Relaxed surfaces of Sc2Cu2Si3 (Cmcm)

Miller indices refer to the conventional cell with roughly a = 4.0 Å, b = 17.0 Å, c = 6.5 Å. A slab's termination, or an adsorbate's site, needn't be the most stable one. Unless it was free, the lattice is the bulk crystal's, which may come from another functional.

A (112) slab (16 Cu, 16 Sc and 24 Si atoms), relaxed in RPBE:
56
Lattice="8.7839 0 0 -1.8252 10.1666 0 0 0 23.9274" pbc="T T F"
Si 7.307 3.972 7.611
Cu 4.2 8.481 7.622
Si 5.071 0.422 7.73
Si -0.448 9.386 7.918
Sc 5.259 5.61 8.006
Cu 5.373 2.748 8.083
Sc 7.865 0.896 8.222
Si 6.442 8.131 8.245
Cu 2.694 4.42 8.396
Si 0.558 3.424 8.538
Sc -0.11 6.296 8.478
Sc 2.634 1.485 8.622
Si 2.801 6.757 8.68
Cu 1.717 8.92 8.741
Cu 5.162 1.202 10.048
Si 4.185 3.446 10.067
Si 6.36 6.766 10.257
Sc 4.355 8.698 10.305
Si 0.585 2.031 10.517
Sc 7.029 3.92 10.581
Cu 4.21 5.838 10.593
Sc -0.992 9.293 10.798
Si 7.314 1.032 10.937
Cu 1.848 7.393 10.87
Sc 1.658 4.539 11.046
Si -0.328 6.495 11.213
Si 1.879 9.792 11.174
Cu 2.773 1.876 11.458
Cu 4.186 4.105 12.469
Si 5.462 9.651 12.714
Si 3.255 6.355 12.753
Sc 5.301 1.441 12.882
Si -0.355 4.948 12.99
Sc 6.126 6.854 13.129
Cu 3.286 8.754 13.057
Cu 2.748 0.142 13.334
Sc -0.07 2.06 13.346
Si 6.374 3.949 13.411
Sc 0.778 7.448 13.623
Si -1.227 9.381 13.67
Si 2.774 2.534 13.861
Cu 1.797 4.778 13.88
Cu 3.416 7.226 15.186
Si 2.333 9.39 15.247
Sc 4.325 4.495 15.305
Si 6.4 2.556 15.389
Sc 5.244 9.851 15.449
Cu 4.264 1.56 15.531
Sc -0.906 5.084 15.705
Si -1.308 8.016 15.682
Cu 1.585 3.232 15.844
Sc 1.7 0.37 15.921
Si 5.582 6.76 16.009
Si 1.887 5.558 16.198
Si -0.349 2.008 16.316
Cu 0.934 7.666 16.305

A (112) slab with O added as an adsorbate (16 Cu, 1 O, 16 Sc and 24 Si atoms), relaxed in RPBE with the first 28 atoms held:
57
Lattice="8.7839 0 0 -1.8252 10.1666 0 0 0 23.9274" pbc="T T F"
Si 7.307 3.972 6.361
Cu 4.2 8.481 6.372
Si 5.071 0.422 6.48
Si -0.448 9.386 6.668
Cu 5.373 2.748 6.833
Sc 5.259 5.61 6.756
Sc 7.865 0.896 6.972
Si 6.442 8.131 6.995
Cu 2.694 4.42 7.146
Sc -0.11 6.296 7.228
Si 0.558 3.424 7.288
Sc 2.634 1.485 7.372
Si 2.801 6.757 7.43
Cu 1.717 8.92 7.491
Cu 5.162 1.202 8.798
Si 4.185 3.446 8.817
Si 6.36 6.766 9.007
Sc 4.355 8.698 9.055
Si 0.585 2.031 9.267
Sc 7.029 3.92 9.331
Cu 4.21 5.838 9.343
Sc -0.992 9.293 9.548
Cu 1.848 7.393 9.62
Si 7.314 1.032 9.687
Sc 1.658 4.539 9.796
Si 1.879 9.792 9.924
Si -0.328 6.495 9.963
Cu 2.773 1.876 10.208
Cu 4.166 4.113 11.254
Si 3.245 6.377 11.463
Si 5.46 9.647 11.462
Sc 5.299 1.444 11.613
Si -0.331 4.947 11.759
Sc 6.138 6.855 11.835
Cu 3.291 8.763 11.811
Cu 2.744 0.162 12.08
Sc -0.065 2.06 12.086
Si 6.36 3.987 12.172
Sc 0.781 7.461 12.345
Si -1.226 9.397 12.421
Si 2.781 2.549 12.633
Cu 1.85 4.814 12.664
Cu 3.335 7.182 13.889
Si 6.44 2.47 14.038
Si 2.324 9.398 13.976
Sc 4.414 4.488 14.243
Sc 5.231 9.871 14.207
Cu 4.275 1.566 14.283
Si -1.257 8.044 14.38
Sc 7.743 5.051 14.51
Cu 1.578 3.247 14.609
Sc 1.715 0.399 14.66
Si 5.478 6.986 14.682
Si 1.874 5.543 15.014
Si -0.354 2.024 15.091
Cu 0.946 7.661 15.057
O 5.873 5.501 15.474

A (112) slab with O added as an adsorbate (16 Cu, 1 O, 16 Sc and 24 Si atoms), relaxed in RPBE with the first 28 atoms held:
57
Lattice="8.7839 0 0 -1.8252 10.1666 0 0 0 23.9274" pbc="T T F"
Si 7.307 3.972 6.361
Cu 4.2 8.481 6.372
Si 5.071 0.422 6.48
Si -0.448 9.386 6.668
Cu 5.373 2.748 6.833
Sc 5.259 5.61 6.756
Sc 7.865 0.896 6.972
Si 6.442 8.131 6.995
Cu 2.694 4.42 7.146
Sc -0.11 6.296 7.228
Si 0.558 3.424 7.288
Sc 2.634 1.485 7.372
Si 2.801 6.757 7.43
Cu 1.717 8.92 7.491
Cu 5.162 1.202 8.798
Si 4.185 3.446 8.817
Si 6.36 6.766 9.007
Sc 4.355 8.698 9.055
Si 0.585 2.031 9.267
Sc 7.029 3.92 9.331
Cu 4.21 5.838 9.343
Sc -0.992 9.293 9.548
Cu 1.848 7.393 9.62
Si 7.314 1.032 9.687
Sc 1.658 4.539 9.796
Si 1.879 9.792 9.924
Si -0.328 6.495 9.963
Cu 2.773 1.876 10.208
Cu 4.189 4.111 11.2
Si 3.253 6.364 11.501
Si 5.461 9.664 11.482
Sc 5.309 1.438 11.628
Si -0.352 4.956 11.743
Cu 3.286 8.761 11.834
Sc 6.099 6.857 11.867
Cu 2.788 0.151 12.104
Sc -0.066 2.07 12.099
Si 6.375 3.936 12.123
Sc 0.762 7.465 12.387
Si -1.204 9.388 12.405
Si 2.78 2.535 12.579
Cu 1.802 4.8 12.641
Cu 3.449 7.202 13.933
Sc 4.329 4.429 14.012
Si 6.389 2.532 14.086
Si 2.34 9.373 14.052
Cu 4.229 1.542 14.292
Sc 5.403 9.905 14.336
Sc -0.875 5.043 14.454
Si -1.294 7.877 14.459
Cu 1.673 3.222 14.585
Sc 1.604 0.349 14.748
Si 5.607 6.593 14.706
Si 1.965 5.506 14.996
Cu 1.007 7.586 15.018
Si -0.35 2.213 15.05
O 7.113 9.24 15.478
